Relaxed surfaces of PdCr4 (I4/mmm)

Miller indices refer to the conventional cell with roughly a = 2.9 Å, c = 15.7 Å. A slab's termination, or an adsorbate's site, needn't be the most stable one. Unless it was free, the lattice is the bulk crystal's, which may come from another functional.

A (001) slab (8 Cr and 2 Pd atoms, net moment 0.2 μB), relaxed in r2SCAN+rVV10 with the first 4 atoms held:
10
Lattice="3.0017 0 0 0 3.0017 0 0 0 27.8161" pbc="T T F"
Cr 1.501 1.501 11.432
Pd 0 0 13.083
Cr 1.501 1.501 14.733
Cr 0 0 16.126
Cr 0 0 7.064
Cr 1.501 1.501 8.505
Cr 0 0 10.018
Cr 1.501 1.501 17.629
Cr 0 0 19.032
Pd 1.501 1.501 20.574

A (001) slab (16 Cr and 4 Pd atoms, net moment 0.3 μB), relaxed in r2SCAN+rVV10:
20
Lattice="3.0017 0 0 0 6.0035 0 0 0 29.467" pbc="T T F"
Pd 0 0 7.315
Cr 1.501 1.581 8.729
Cr 1.501 4.422 8.729
Cr 0 0 10.131
Cr 0 3.002 10.199
Cr 1.501 1.498 11.669
Cr 1.501 4.506 11.669
Cr 0 0 13.058
Cr 0 3.002 13.092
Pd 1.501 1.501 14.733
Pd 1.501 4.503 14.733
Cr 0 0 16.375
Cr 0 3.002 16.409
Cr 1.501 1.504 17.798
Cr 1.501 4.5 17.798
Cr 0 0 19.268
Cr 0 3.002 19.336
Cr 1.501 1.421 20.738
Cr 1.501 4.583 20.738
Pd 0 3.002 22.152

A (105) slab (40 Cr and 10 Pd atoms), relaxed in r2SCAN+rVV10:
50
Lattice="3.0017 0 0 0 21.3519 0 0 0 23.006" pbc="T T F"
Cr 0 8.416 7.12
Cr 1.501 19.092 7.12
Cr 0 4.175 7.232
Cr 1.501 6.313 7.225
Cr 1.501 14.851 7.232
Cr 0 16.989 7.225
Cr 1.501 2.133 7.27
Pd 1.501 10.622 7.298
Cr 0 12.809 7.27
Pd 0 21.298 7.298
Cr 1.501 4.243 9.337
Cr 0 6.315 9.27
Cr 0 14.919 9.337
Cr 1.501 16.991 9.27
Cr 0 2.125 9.359
Pd 1.501 8.53 9.369
Cr 1.501 12.801 9.359
Pd 0 19.206 9.369
Cr 1.501 0.069 9.484
Cr 0 10.745 9.484
Cr 0 4.223 11.395
Cr 1.501 14.899 11.395
Cr 0 0.062 11.526
Cr 1.501 2.174 11.48
Pd 1.501 6.456 11.503
Cr 1.501 10.738 11.526
Cr 0 12.85 11.48
Pd 0 17.132 11.503
Cr 0 8.689 11.611
Cr 1.501 19.365 11.611
Cr 0 2.167 13.522
Cr 1.501 12.843 13.522
Cr 1.501 0.111 13.647
Pd 1.501 4.382 13.637
Cr 0 10.787 13.647
Pd 0 15.058 13.637
Cr 0 6.597 13.736
Cr 1.501 8.669 13.669
Cr 1.501 17.273 13.736
Cr 0 19.345 13.669
Cr 0 0.103 15.736
Pd 1.501 2.29 15.708
Cr 1.501 10.779 15.736
Pd 0 12.966 15.708
Cr 1.501 6.599 15.781
Cr 0 8.737 15.774
Cr 0 17.275 15.781
Cr 1.501 19.413 15.774
Cr 0 4.496 15.886
Cr 1.501 15.172 15.886
